Relaxed structures from a DFT study of these cases:
- an In vacancy with added H near the interface of amorphous Al2O3 on bixbyite In2O3(001)
- an In vacancy near the interface of amorphous Al2O3 on bixbyite In2O3(001)

They can include metastable forms and reference structures, such as a clean host or a free molecule. Learned potentials proposed many of the starting structures, and made any amorphous part.

A periodic cell (Al44In47O138, charge +3), relaxed in r2SCAN:
229
Lattice="10.1571 0 0 0 10.1571 0 0 0 26.5713" pbc="T T T"
O 6.744 4.156 0.035
O 8.807 6.335 0.007
O 2.22 4.529 0.1
O 3.947 9.342 0.279
In 0.278 4.937 0.977
In 2.651 7.726 0.964
In 0.255 9.806 1.066
In 8.021 2.727 1.181
In 2.793 2.771 1.155
In 5.372 5.423 1.23
In 7.699 7.746 1.232
In 5.277 0.498 1.292
O 9.367 1.239 2.071
O 1.256 6.419 2.102
O 6.366 9.089 2.138
O 4.311 3.971 2.159
O 4.047 6.765 2.306
O 1.769 9.14 2.4
O 3.702 1.309 2.524
O 8.871 4.173 2.475
O 6.823 6.309 2.509
O 9.144 8.667 2.503
O 6.572 1.725 2.555
O 1.448 3.639 2.556
In 2.729 5.223 3.29
In 7.886 0.139 3.351
In 4.994 2.653 3.74
In 10.075 2.71 3.674
In 0.548 7.746 3.673
In 5.565 7.739 3.676
In 2.719 0.138 3.988
In 7.862 5.216 4.058
O 4.061 8.712 4.738
O 1.428 1.719 4.784
O 6.521 3.655 4.791
O 3.727 4.121 4.833
O 1.797 6.349 4.838
O 9.166 6.809 4.843
O 6.84 9.193 4.847
O 8.826 1.296 4.859
O 4.177 1.317 5.243
O 6.392 6.431 5.226
O 1.311 9.113 5.208
O 9.272 4.036 5.256
In 0.234 0.535 6.207
In 2.772 2.694 6.197
In 7.852 2.688 6.237
In 5.263 4.883 6.19
In 0.236 5.572 6.221
In 2.757 7.761 6.197
In 7.796 7.796 6.209
In 5.283 9.965 6.223
O 1.358 4.044 7.129
O 9.22 9.185 7.135
O 6.42 1.349 7.19
O 4.174 6.425 7.187
O 1.809 1.25 7.535
O 6.846 4.124 7.498
O 3.692 9.202 7.536
O 4.125 3.633 7.595
O 1.411 6.808 7.6
O 6.46 8.737 7.635
O 9.199 1.765 7.699
O 8.805 6.43 7.661
In 7.808 0.158 8.437
In 2.775 5.21 8.438
In 10.085 7.896 8.612
In 0.677 2.692 8.744
In 5.595 2.666 8.778
In 4.876 7.814 8.772
In 7.568 5.351 8.984
In 2.724 0.158 9.123
O 9.158 3.671 9.812
O 1.937 3.948 9.831
O 4.055 1.715 9.93
O 6.475 6.891 9.892
O 1.351 8.736 9.87
O 8.748 9.003 9.919
O 6.881 1.289 9.968
O 3.712 6.384 9.955
O 9.369 4.992 10.183
O 1.26 1.302 10.341
O 6.386 4.083 10.258
O 4.093 9.134 10.34
In 7.758 2.733 11.349
In 5.244 5.591 11.338
In 2.669 7.782 11.324
In 0.126 9.972 11.332
In 5.135 0.558 11.376
In 2.63 2.707 11.367
In 7.604 7.905 11.392
O 4.146 4.027 12.186
O 1.257 6.505 12.336
O 6.217 9.188 12.302
O 9.152 1.335 12.351
O 6.372 1.835 12.641
O 6.813 6.379 12.611
O 8.618 3.992 12.74
O 4.04 6.868 12.702
O 9.069 8.748 12.657
O 1.672 9.23 12.659
O 3.616 1.307 12.863
O 1.523 3.497 12.981
In 2.634 5.272 13.36
In 7.651 0.178 13.474
In 0.415 7.702 13.813
In 4.87 2.791 13.873
In 9.976 2.774 13.909
In 5.425 7.777 13.995
In 7.869 5.31 14.169
In 2.491 0.117 14.295
O 3.893 4.424 14.829
O 8.896 6.999 14.914
O 6.947 8.962 14.883
O 4.084 9.091 15.047
O 1.008 1.436 15.134
O 6.662 3.595 15.086
O 8.632 1.141 15.212
O 5.775 1.26 15.178
O 6.108 6.194 15.268
O 2.034 6.322 15.253
O 9.324 4.196 15.387
O 1.047 8.93 15.454
Al 7.216 2.039 15.79
Al 7.953 8.087 15.97
Al 4.711 0.22 16.09
Al 10.082 0.2 16.121
Al 5.929 4.749 16.227
O 3.311 1.267 16.308
Al 3.03 5.014 16.288
O 1.599 3.933 16.467
Al 1.647 7.389 16.66
Al 1.844 2.137 16.765
Al 0.041 4.815 16.77
O 9.066 9.082 16.951
O 4.568 4.122 17.161
O 0.105 6.549 17.26
O 7.389 4.892 17.366
O 6.972 7.636 17.36
O 5.57 9.982 17.546
O 0.551 1.118 17.568
O 7.272 2.107 17.555
O 2.96 6.271 17.602
O 1.377 8.577 18.018
Al 7.955 3.525 18.41
O 9.728 3.986 18.381
Al 7.394 6.308 18.391
Al 9.784 8.124 18.361
O 2.357 2.807 18.541
Al 5.803 8.426 18.502
Al 4.078 3.229 18.58
Al 6.493 0.863 18.696
O 4.121 8.208 18.993
Al 0.677 0.711 19.294
Al 3.699 6.408 19.298
O 5.903 6.521 19.278
Al 2.509 8.752 19.328
O 4.969 1.857 19.392
Al 1.019 3.582 19.463
O 8.699 6.935 19.453
O 6.779 9.425 19.582
O 6.861 3.968 19.715
O 4.132 4.585 19.705
O 9.686 9.509 19.652
O 2.376 0.283 19.795
O 7.665 1.462 20.02
O 0.225 2.176 20.239
O 2.117 7.246 20.16
O 1.73 4.701 20.64
Al 5.814 5.286 20.608
Al 8.173 9.861 20.653
Al 3.871 1.011 20.751
Al 6.424 2.561 20.858
O 4.293 6.311 21.225
Al 8.396 6.781 21.245
O 3.033 2.422 21.546
Al 3.535 4.228 21.467
Al 1.454 6.277 21.476
Al 9.227 2.282 21.625
O 5.505 1.184 21.699
O 5.353 3.904 21.781
O 7.09 5.747 21.821
O 7.834 8.39 21.804
O 3.677 9.468 21.773
O 7.718 3.024 22.027
O 9.883 6.12 21.984
O 9.063 0.552 22.061
Al 3.901 7.716 22.177
O 0.098 3.364 22.666
O 2.27 7.287 22.772
Al 1.815 2.792 22.889
O 1.422 0.911 22.967
Al 6.767 4.158 23.037
O 2.696 4.499 23.035
Al 2.883 10.134 23.187
Al 6.956 8.309 23.348
Al 10.086 0.044 23.396
Al 5.692 1.128 23.422
Al 9.768 4.956 23.403
O 5.205 7.791 23.479
O 0.015 8.533 23.956
O 6.872 10.005 24.019
O 4.093 0.857 24.122
O 6.233 2.652 24.093
O 8.154 4.725 24.139
O 5.469 5.166 24.317
O 0.761 5.785 24.527
O 7.816 7.292 24.491
Al 1.665 7.619 24.489
O 2.513 9.229 24.613
O 1.746 2.975 24.672
O 9.479 1.021 24.816
Al 2.382 4.774 24.875
Al 4.835 6.791 24.914
O 4.558 4.365 25.215
O 3.128 6.653 25.288
Al 7.894 0.397 25.384
Al 9.361 7.765 25.402
Al 7.451 5.682 25.49
Al 0.516 2.152 25.584
Al 3.251 0.367 25.723
Al 5.688 2.892 25.737
O 6.008 6.753 26.278
O 0.859 8.016 26.293
O 8.546 9.175 26.335
O 6.888 1.427 26.391
O 4.311 1.909 26.449
O 1.643 1.063 26.539
O 9.694 3.232 26.526

A periodic cell (Al44In47O138, charge +3), relaxed in r2SCAN:
229
Lattice="10.1571 0 0 0 10.1571 0 0 0 26.5713" pbc="T T T"
O 6.739 4.158 0.029
O 8.806 6.336 0.004
O 2.221 4.527 0.1
O 3.947 9.345 0.278
In 0.277 4.939 0.976
In 2.653 7.727 0.96
In 0.255 9.807 1.055
In 8.017 2.731 1.173
In 2.791 2.771 1.157
In 5.373 5.42 1.228
In 7.699 7.745 1.23
In 5.273 0.502 1.296
O 9.364 1.241 2.048
O 1.262 6.42 2.092
O 6.364 9.089 2.13
O 4.312 3.972 2.167
O 4.051 6.765 2.298
O 1.771 9.148 2.39
O 3.701 1.315 2.526
O 8.867 4.176 2.459
O 6.823 6.307 2.505
O 9.144 8.673 2.491
O 6.563 1.735 2.554
O 1.446 3.64 2.553
In 7.881 0.143 3.334
In 2.744 5.214 3.279
In 10.07 2.7 3.66
In 5.565 7.733 3.668
In 0.554 7.758 3.656
In 4.985 2.656 3.76
In 2.714 0.151 3.988
In 7.862 5.208 4.052
O 4.067 8.721 4.726
O 8.818 1.289 4.832
O 1.426 1.731 4.788
O 6.519 3.659 4.806
O 1.83 6.368 4.804
O 9.17 6.804 4.808
O 6.834 9.197 4.831
O 3.72 4.121 4.856
O 9.284 4.021 5.227
O 6.393 6.426 5.223
O 1.315 9.123 5.198
O 4.16 1.32 5.256
In 0.318 5.547 6.136
In 0.231 0.541 6.197
In 2.748 2.69 6.236
In 7.847 2.688 6.238
In 5.269 4.878 6.225
In 2.786 7.778 6.186
In 7.798 7.807 6.167
In 5.283 9.961 6.217
O 9.23 9.128 7.112
O 6.401 1.335 7.179
O 1.343 4.051 7.168
O 4.176 6.424 7.196
O 8.782 6.175 7.404
O 6.803 4.075 7.543
O 1.431 6.861 7.546
O 3.72 9.21 7.546
O 1.764 1.275 7.575
O 9.182 1.698 7.622
O 4.091 3.636 7.627
O 6.49 8.713 7.626
In 7.803 0.162 8.422
In 2.746 5.229 8.45
In 0.088 8.079 8.616
In 5.564 2.626 8.778
In 0.521 2.758 8.816
O 9.278 6.254 8.823
In 4.928 7.781 8.768
In 2.762 0.214 9.119
In 7.642 5.029 9.182
O 8.975 3.523 9.774
O 1.89 3.993 9.874
O 6.533 6.772 9.861
O 1.455 8.817 9.925
O 8.813 9.116 9.924
O 6.813 1.212 9.963
O 4.031 1.734 9.972
O 3.718 6.393 9.965
O 4.159 9.135 10.329
O 1.256 1.351 10.363
O 6.257 3.968 10.367
In 7.847 2.679 11.322
In 5.255 5.591 11.339
In 2.733 7.811 11.347
In 7.646 7.896 11.3
In 5.181 0.552 11.37
In 2.622 2.723 11.383
In 0.167 10.004 11.353
O 4.125 4.051 12.236
O 6.265 9.152 12.289
O 9.207 1.316 12.413
O 1.319 6.526 12.355
O 6.428 1.802 12.643
O 6.874 6.366 12.576
O 9.095 8.723 12.627
O 4.09 6.875 12.715
O 1.704 9.247 12.683
O 8.656 3.972 12.78
O 3.638 1.322 12.873
O 1.562 3.513 13.047
In 2.677 5.298 13.401
In 7.692 0.158 13.465
In 4.924 2.79 13.843
In 0.442 7.722 13.806
In 9.991 2.775 13.938
In 5.474 7.804 13.978
In 7.913 5.316 14.164
In 2.512 0.135 14.314
O 4.024 4.497 14.884
O 8.922 7.018 14.906
O 6.969 8.988 14.898
O 4.11 9.098 15.041
O 6.679 3.595 15.063
O 8.644 1.131 15.232
O 5.774 1.28 15.194
O 1.013 1.438 15.155
O 6.181 6.229 15.25
O 2.057 6.313 15.272
O 9.321 4.182 15.43
O 1.064 8.928 15.469
Al 7.23 2.043 15.792
Al 7.955 8.077 15.976
Al 4.72 0.224 16.096
Al 10.082 0.193 16.138
Al 5.868 4.753 16.151
O 3.307 1.256 16.319
Al 3.047 5.022 16.318
O 1.618 3.932 16.465
Al 1.653 7.396 16.669
Al 1.845 2.132 16.786
Al 0.057 4.812 16.792
O 9.068 9.069 16.96
O 4.566 4.118 17.185
O 7.35 4.891 17.343
O 0.116 6.545 17.262
O 6.956 7.641 17.36
O 0.55 1.113 17.583
O 7.279 2.106 17.558
O 2.972 6.283 17.617
O 5.574 9.99 17.551
O 1.371 8.573 18.033
Al 7.939 3.543 18.39
O 9.724 3.989 18.387
Al 7.36 6.298 18.378
Al 9.777 8.117 18.372
O 2.351 2.81 18.548
Al 5.797 8.438 18.505
Al 4.075 3.227 18.6
Al 6.499 0.866 18.702
O 4.119 8.227 19.003
Al 0.67 0.705 19.308
Al 3.722 6.419 19.311
O 5.872 6.515 19.271
Al 2.504 8.752 19.342
O 4.967 1.855 19.398
O 8.676 6.924 19.441
Al 1.011 3.579 19.477
O 6.779 9.424 19.585
O 6.858 3.971 19.712
O 4.125 4.584 19.719
O 9.681 9.501 19.663
O 2.37 0.284 19.805
O 7.662 1.458 20.03
O 0.219 2.173 20.246
O 2.123 7.244 20.171
O 1.723 4.698 20.647
Al 5.81 5.283 20.613
Al 8.167 9.859 20.662
Al 3.87 1.007 20.759
Al 6.423 2.561 20.861
O 4.298 6.316 21.232
Al 8.392 6.777 21.24
O 3.03 2.421 21.549
Al 3.532 4.224 21.474
Al 1.455 6.275 21.485
Al 9.221 2.281 21.631
O 5.503 1.183 21.702
O 5.351 3.902 21.784
O 7.087 5.747 21.819
O 7.83 8.386 21.803
O 3.673 9.469 21.777
O 7.714 3.027 22.028
O 9.879 6.121 21.982
O 9.057 0.551 22.067
Al 3.898 7.718 22.184
O 0.093 3.364 22.669
O 2.269 7.287 22.779
Al 1.81 2.792 22.891
O 1.417 0.911 22.966
Al 6.762 4.158 23.041
O 2.691 4.501 23.036
Al 2.878 10.136 23.191
Al 6.954 8.309 23.349
Al 10.084 0.044 23.4
Al 5.69 1.127 23.425
Al 9.764 4.957 23.404
O 5.203 7.795 23.483
O 0.012 8.531 23.954
O 6.871 10.005 24.018
O 4.09 0.859 24.123
O 6.23 2.652 24.093
O 8.15 4.726 24.138
O 5.462 5.167 24.313
O 0.759 5.784 24.526
O 7.814 7.29 24.487
Al 1.662 7.621 24.494
O 2.509 9.231 24.615
O 1.746 2.975 24.671
O 9.478 1.021 24.818
Al 2.381 4.774 24.877
Al 4.832 6.792 24.917
O 4.552 4.365 25.211
O 3.126 6.656 25.293
Al 7.891 0.397 25.385
Al 9.358 7.764 25.399
Al 7.449 5.683 25.49
Al 0.514 2.155 25.584
Al 3.249 0.37 25.725
Al 5.683 2.893 25.736
O 6.008 6.753 26.276
O 0.856 8.016 26.288
O 8.542 9.173 26.329
O 6.883 1.428 26.388
O 4.308 1.912 26.449
O 1.642 1.066 26.537
O 9.69 3.24 26.515

A periodic cell (Al44In47O138, charge +3), relaxed in r2SCAN:
229
Lattice="10.1571 0 0 0 10.1571 0 0 0 26.5713" pbc="T T T"
O 6.723 4.183 0.018
O 8.807 6.368 0.013
O 2.212 4.53 0.091
O 3.947 9.374 0.278
In 0.281 4.953 0.992
In 2.651 7.766 0.977
In 0.253 9.855 1.071
In 2.798 2.799 1.174
In 8.015 2.758 1.178
In 5.366 5.456 1.234
In 7.709 7.784 1.246
In 5.272 0.53 1.306
O 9.361 1.284 2.081
O 1.266 6.449 2.089
O 6.364 9.121 2.135
O 4.314 4.001 2.167
O 4.043 6.796 2.305
O 1.768 9.182 2.393
O 3.7 1.341 2.533
O 8.862 4.203 2.46
O 6.817 6.342 2.492
O 9.147 8.726 2.487
O 6.566 1.764 2.563
O 1.443 3.67 2.563
In 2.729 5.253 3.308
In 7.883 0.18 3.37
In 10.069 2.738 3.691
In 0.545 7.779 3.656
In 5.55 7.773 3.68
In 4.989 2.689 3.768
In 2.707 0.174 4.003
In 7.849 5.25 4.047
O 4.041 8.744 4.741
O 1.412 1.743 4.799
O 6.514 3.695 4.826
O 3.724 4.155 4.848
O 1.782 6.385 4.832
O 9.145 6.85 4.752
O 6.829 9.223 4.838
O 8.82 1.321 4.898
O 9.261 4.066 5.229
O 6.368 6.46 5.203
O 1.29 9.146 5.195
O 4.159 1.35 5.258
In 0.214 0.535 6.244
In 2.743 2.731 6.208
In 5.281 4.929 6.226
In 0.203 5.623 6.199
In 2.708 7.8 6.209
In 7.803 7.82 6.189
In 5.272 9.987 6.221
In 7.857 2.755 6.265
O 1.312 4.073 7.121
O 6.419 1.385 7.161
O 4.139 6.459 7.171
O 9.221 9.18 7.179
O 8.749 6.379 7.468
O 3.675 9.229 7.53
O 1.764 1.292 7.551
O 4.115 3.674 7.592
O 6.867 4.163 7.601
O 1.366 6.849 7.609
O 6.44 8.753 7.619
O 9.151 1.866 7.782
In 7.795 0.171 8.395
In 2.72 5.264 8.395
In 5.587 2.695 8.74
In 0.632 2.745 8.783
In 4.852 7.817 8.754
In 9.963 7.768 8.772
In 2.669 0.14 9.097
In 7.738 5.402 9.085
O 1.952 3.972 9.792
O 6.755 1.229 9.924
O 4.058 1.698 9.897
O 6.35 6.855 9.878
O 1.319 8.751 9.874
O 3.641 6.383 9.954
O 8.728 9.285 9.968
O 9.097 6.488 10.22
O 6.492 4.048 10.311
O 4.045 9.126 10.333
O 1.269 1.316 10.351
O 9.476 3.521 10.591
In 7.693 2.555 11.235
In 2.687 2.699 11.24
In 5.133 0.475 11.329
In 5.242 5.596 11.266
In 2.616 7.771 11.284
In 7.771 7.771 11.275
In 0.113 10.011 11.302
O 10.055 4.272 11.67
O 4.064 4.061 12.164
O 6.259 9.084 12.26
O 1.296 6.495 12.421
O 9.069 1.433 12.481
O 0.917 3.515 12.476
O 6.343 1.805 12.638
O 6.928 6.189 12.56
O 4.105 6.89 12.665
O 9.063 8.815 12.669
O 1.641 9.239 12.651
O 3.53 1.35 12.834
In 2.722 5.378 13.355
In 7.615 0.104 13.453
In 4.831 2.751 13.843
In 0.372 7.74 13.781
In 5.441 7.808 13.968
In 9.95 2.574 14.054
In 2.514 0.056 14.263
In 7.789 5.436 14.257
O 3.619 4.184 14.776
O 8.872 7.061 14.931
O 6.907 8.993 14.935
O 4.086 9.08 15.037
O 6.686 3.598 15.061
O 9.344 4.264 15.143
O 5.718 1.266 15.19
O 1.063 1.379 15.152
O 5.974 6.148 15.25
O 8.643 1.152 15.258
O 2.1 6.299 15.28
O 1.044 8.894 15.466
Al 7.167 2.005 15.783
Al 7.955 8.14 16.002
Al 4.702 0.182 16.12
Al 10.127 0.142 16.17
Al 5.963 4.739 16.262
Al 2.959 4.943 16.275
O 3.312 1.22 16.384
O 1.493 3.87 16.42
Al 10.129 4.798 16.699
Al 1.611 7.33 16.669
Al 1.866 2.112 16.802
O 9.071 9.095 17
O 4.551 4.11 17.096
O 0.053 6.511 17.226
O 7.438 4.87 17.349
O 6.999 7.595 17.363
O 7.212 2.093 17.539
O 0.568 1.102 17.587
O 5.551 9.908 17.574
O 2.814 6.137 17.657
O 1.385 8.534 18.017
O 9.701 3.944 18.318
Al 7.941 3.463 18.428
Al 7.501 6.296 18.399
Al 9.802 8.122 18.401
O 2.365 2.84 18.514
Al 4.095 3.228 18.552
Al 5.815 8.331 18.561
Al 6.461 0.827 18.698
O 4.097 8.071 18.978
Al 0.684 0.723 19.321
Al 3.466 6.325 19.345
Al 2.525 8.747 19.324
O 4.958 1.851 19.373
Al 1.012 3.611 19.417
O 6.088 6.579 19.37
O 8.792 6.931 19.474
O 6.772 9.418 19.604
O 6.853 3.975 19.698
O 4.166 4.592 19.665
O 9.699 9.525 19.665
O 2.395 0.286 19.772
O 7.661 1.481 19.979
O 0.233 2.211 20.23
O 2.045 7.286 20.203
O 1.754 4.76 20.547
Al 5.822 5.315 20.596
Al 3.875 1.026 20.75
Al 8.176 9.867 20.656
Al 6.426 2.575 20.851
O 4.24 6.292 21.207
Al 8.4 6.78 21.26
O 3.033 2.449 21.524
Al 3.554 4.246 21.452
Al 1.456 6.267 21.539
Al 9.236 2.306 21.63
O 5.51 1.199 21.687
O 5.354 3.915 21.761
O 7.09 5.746 21.841
O 7.848 8.396 21.806
O 3.681 9.478 21.759
O 9.063 0.574 22.049
O 7.719 3.04 22.012
O 9.881 6.109 22.006
Al 3.901 7.721 22.17
O 0.098 3.382 22.66
O 2.277 7.318 22.792
O 1.427 0.922 22.936
Al 1.813 2.807 22.871
Al 6.765 4.178 23.035
O 2.639 4.552 22.974
Al 2.884 10.139 23.183
Al 10.089 0.064 23.391
Al 5.696 1.143 23.415
Al 9.762 4.962 23.431
Al 6.964 8.324 23.351
O 5.212 7.796 23.456
O 0.015 8.555 23.952
O 6.878 10.023 24.01
O 4.093 0.876 24.105
O 6.236 2.667 24.08
O 8.145 4.734 24.152
O 5.421 5.169 24.266
O 0.763 5.795 24.532
O 7.825 7.307 24.488
Al 1.668 7.646 24.511
O 1.76 2.993 24.646
O 2.513 9.257 24.618
O 9.486 1.053 24.799
Al 2.387 4.795 24.873
Al 4.831 6.793 24.895
O 4.519 4.354 25.158
O 3.128 6.663 25.279
Al 7.898 0.429 25.379
Al 9.363 7.794 25.407
Al 7.459 5.705 25.506
Al 0.524 2.186 25.579
Al 3.254 0.4 25.724
Al 5.678 2.914 25.724
O 6 6.756 26.25
O 0.864 8.038 26.283
O 8.55 9.207 26.326
O 6.888 1.457 26.383
O 4.307 1.931 26.442
O 1.641 1.094 26.533
O 9.689 3.263 26.509

A periodic cell (Al44In47O138, charge +3), relaxed in r2SCAN:
229
Lattice="10.1571 0 0 0 10.1571 0 0 0 26.5713" pbc="T T T"
O 9.728 3.27 0.016
O 2.809 4.418 0.025
O 6.642 4.068 0.119
O 3.913 9.316 0.303
In 2.652 7.727 0.962
In 10.151 4.998 1.083
In 0.216 9.781 1.059
In 7.948 2.677 1.178
In 5.33 5.38 1.216
In 7.597 7.722 1.166
In 5.286 0.448 1.304
In 2.788 2.607 1.27
O 1.24 6.352 2.016
O 9.339 1.222 2.06
O 4.282 3.916 2.236
O 6.335 9.05 2.165
O 4.002 6.72 2.304
O 1.383 3.642 2.434
O 1.728 9.103 2.403
O 8.776 4.131 2.498
O 6.785 6.282 2.511
O 9.101 8.621 2.452
O 3.711 1.215 2.582
O 6.547 1.678 2.597
In 2.72 5.171 3.292
In 7.866 0.085 3.361
In 0.506 7.714 3.638
In 10.04 2.667 3.664
In 5.533 7.694 3.688
In 4.98 2.614 3.797
In 2.687 0.088 4.028
In 7.799 5.204 4.08
O 1.403 1.704 4.768
O 6.489 3.638 4.833
O 1.752 6.325 4.797
O 9.127 6.788 4.777
O 4.025 8.669 4.752
O 8.801 1.257 4.851
O 3.684 4.094 4.883
O 6.813 9.153 4.858
O 9.256 4.006 5.225
O 6.343 6.405 5.242
O 1.262 9.079 5.202
O 4.13 1.288 5.285
In 0.191 0.479 6.223
In 2.722 2.677 6.23
In 7.83 2.686 6.25
In 5.252 4.864 6.25
In 0.187 5.564 6.207
In 2.696 7.737 6.21
In 7.783 7.757 6.22
In 5.263 9.934 6.227
O 6.382 1.34 7.18
O 1.304 4.035 7.157
O 4.118 6.408 7.187
O 9.209 9.105 7.185
O 1.744 1.26 7.55
O 8.76 6.335 7.518
O 3.664 9.18 7.531
O 9.164 1.702 7.631
O 4.077 3.629 7.639
O 6.834 4.112 7.56
O 1.362 6.795 7.614
O 6.441 8.724 7.638
In 7.784 0.158 8.411
In 2.711 5.213 8.427
In 4.874 7.779 8.749
In 0.541 2.719 8.777
In 5.602 2.69 8.782
In 9.98 7.753 8.759
In 2.703 0.16 9.091
In 7.819 5.238 9.103
O 9.042 3.592 9.715
O 6.829 1.279 9.946
O 4.046 1.704 9.926
O 1.894 3.959 9.866
O 3.65 6.376 9.95
O 6.409 6.807 9.857
O 1.341 8.762 9.86
O 8.731 9.217 9.953
O 1.269 1.33 10.339
O 6.382 4.062 10.311
O 9.118 6.51 10.281
O 4.1 9.133 10.318
In 5.208 0.528 11.32
In 7.864 2.745 11.274
In 5.251 5.595 11.278
In 2.666 7.81 11.289
In 7.743 7.784 11.301
In 0.143 9.989 11.3
In 2.658 2.679 11.354
O 4.155 4.035 12.164
O 6.301 9.129 12.234
O 1.305 6.516 12.349
O 9.215 1.349 12.358
O 6.44 1.812 12.603
O 6.788 6.371 12.643
O 1.703 9.251 12.647
O 4.053 6.874 12.674
O 9.107 8.776 12.671
O 3.664 1.317 12.843
O 8.646 3.97 12.784
O 1.546 3.513 12.965
In 2.675 5.275 13.345
In 7.693 0.17 13.417
In 4.947 2.796 13.818
In 0.453 7.743 13.797
In 10 2.779 13.911
In 5.475 7.801 13.932
In 7.905 5.318 14.16
In 2.531 0.14 14.272
O 3.916 4.405 14.807
O 8.907 7.039 14.88
O 6.961 9.001 14.87
O 4.131 9.11 15.01
O 1.046 1.466 15.125
O 6.705 3.614 15.091
O 8.668 1.152 15.195
O 5.8 1.294 15.169
O 2.088 6.342 15.236
O 6.12 6.211 15.274
O 9.366 4.225 15.4
O 1.089 8.955 15.439
Al 7.255 2.045 15.786
Al 7.98 8.131 15.952
Al 4.745 0.235 16.071
Al 10.119 0.228 16.107
Al 5.984 4.762 16.245
O 3.331 1.264 16.302
Al 3.078 5.04 16.272
O 1.638 3.961 16.458
Al 1.691 7.417 16.64
Al 1.879 2.159 16.763
Al 0.082 4.843 16.786
O 9.099 9.111 16.929
O 4.6 4.143 17.146
O 0.142 6.583 17.227
O 7.004 7.661 17.335
O 7.436 4.918 17.372
O 5.621 10.023 17.522
O 0.576 1.151 17.555
O 7.318 2.134 17.554
O 3.004 6.302 17.58
O 1.408 8.614 17.986
Al 9.818 8.17 18.346
Al 7.997 3.547 18.424
O 9.771 4.029 18.389
Al 7.432 6.345 18.384
O 2.382 2.849 18.529
Al 5.842 8.47 18.479
Al 4.109 3.26 18.578
Al 6.513 0.911 18.704
O 4.157 8.259 18.951
O 5.923 6.548 19.241
Al 0.696 0.753 19.287
Al 3.76 6.454 19.282
Al 2.546 8.799 19.29
O 4.982 1.876 19.375
O 8.743 6.988 19.426
Al 1.056 3.615 19.484
O 6.815 9.468 19.563
O 9.71 9.55 19.633
O 6.897 3.988 19.72
O 4.165 4.621 19.69
O 2.396 0.323 19.768
O 7.683 1.509 20.045
O 2.149 7.287 20.1
O 0.232 2.212 20.224
O 1.778 4.745 20.647
Al 5.86 5.333 20.606
Al 3.891 1.041 20.747
Al 8.202 9.905 20.651
Al 6.452 2.616 20.907
O 4.336 6.379 21.189
Al 8.446 6.842 21.231
Al 3.575 4.245 21.447
Al 1.479 6.348 21.416
O 3.04 2.45 21.518
Al 9.23 2.326 21.628
O 5.506 1.24 21.712
O 5.382 3.966 21.775
O 7.169 5.787 21.751
O 7.856 8.444 21.784
O 3.679 9.512 21.751
O 9.935 6.178 21.963
O 9.108 0.589 22.052
O 7.713 3.036 22.112
Al 3.936 7.761 22.173
O 0.158 3.407 22.602
O 2.291 7.313 22.726
Al 1.849 2.809 22.9
O 1.448 0.957 23.004
O 2.81 4.47 23.046
Al 6.779 4.268 23.102
Al 2.899 10.155 23.185
Al 6.946 8.372 23.321
Al 10.104 0.085 23.406
Al 5.68 1.204 23.445
Al 9.841 4.981 23.37
O 5.201 7.87 23.471
O 0.054 8.569 23.945
O 6.881 10.073 23.988
O 4.081 0.888 24.13
O 8.3 4.726 24.14
O 6.086 2.749 24.159
O 5.905 5.372 24.272
O 7.857 7.386 24.448
O 0.834 5.798 24.513
Al 1.699 7.632 24.46
O 2.532 9.234 24.599
O 1.69 3.075 24.691
O 9.473 1.063 24.822
Al 2.428 4.84 24.778
Al 4.912 6.697 24.849
O 3.164 6.642 25.186
Al 7.392 5.768 25.302
Al 7.888 0.406 25.38
Al 9.377 7.801 25.384
Al 0.506 2.187 25.601
Al 3.254 0.341 25.73
Al 5.528 2.939 25.802
O 4.123 4.392 25.826
O 6.005 6.811 26.32
O 0.875 8.008 26.273
O 8.559 9.189 26.323
O 6.861 1.368 26.412
O 1.626 1.069 26.538
O 4.275 1.807 26.498
O 8.764 6.345 26.525
